Crystal record: CaAg3Al2 (Cmmm)

This crystal was built from CaAg3Ga2 (Cmmm; itself a constructed crystal) by replacing Ga by Al.

Structure relaxed by r2SCAN in our DFT code. Relaxed separately: the hybrid HSE06 (our DFT code).

Computing times, on virtual CPUs of a shared AMD EPYC server
Method | k-points | One run
r2SCAN (our DFT code) | 8×8×8 | 54 s on 1 CPU
r2SCAN+D3(BJ)-ATM (our DFT code) | 8×8×8 | 34 s on 1 CPU
HSE06 (our DFT code) | 7×7×7 | 55 s on 4 CPUs
HSEsol+SOC (our DFT code) | 7×7×7 | 2.3 min on 16 CPUs
One run is the wall time to compute the 6-atom cell from scratch, at fixed geometry with those k-points, plus any analysis of its bands, orbitals and charges, which differs between methods.

The plasma energy is the unscreened one, from the bands' slopes on the Fermi surface, which was sampled on a fine grid of its own, and not on the k-mesh. It is not the plasmon's energy, which is shifted by transitions between bands. Among metals that have been measured, Drude fits to optical data mostly come within 10% of such values for simple and noble metals. They are up to about 40% lower for transition metals and their compounds, and lower still for strongly correlated ones. The mean over directions is a root mean square. The resistivity is only the part that phonons cause in a perfect, ordered crystal, by the Boltzmann equation with harmonic phonons and no thermal expansion. In tests, half of 74 compounds measured 1.1 to 2 times r2SCAN's value, or 1.2 to 2.1 times PBEsol's, in part from their defects. A quarter measured more, carbides often several times as much, and a few about a third less than was computed. The mean over directions is the inverse of the mean conductivity, and is near a polycrystal's value. HSE06 tends to make a metal's bands too wide and its moments too large, so a GGA is often nearer to measurement.

data_CaAg3Al2
_symmetry_space_group_name_H-M 'Cmmm'
_symmetry_Int_Tables_number 65
_cell_length_a 5.357
_cell_length_b 9.719
_cell_length_c 4.497
_cell_angle_alpha 90
_cell_angle_beta 90
_cell_angle_gamma 90
loop_
_atom_site_label
_atom_site_fract_x
_atom_site_fract_y
_atom_site_fract_z
Ca1 0 0 0
Al1 0.25 0.25 0.5
Ag1 0 0.5 0.5
Ag2 0 0.3196 0

Formation energy (eV/atom): r2SCAN gives −0.278, HSE06 gives −0.269
Volume per atom (Å³): r2SCAN gives 19.51, HSE06 gives 19.90
Resistivity from phonons at 300 K (mean over directions), in μΩ cm: r2SCAN gives 11.6
Drude plasma energy (mean over directions), in eV: r2SCAN gives 5.52

It has no band gap in r2SCAN. It has none in HSE06 or HSEsol+SOC either. VdW-DF2 in the program VASP disagrees on the volume per atom, giving 21.51 Å³.

At 0 K, r2SCAN finds no imaginary vibration in a supercell of 72 atoms.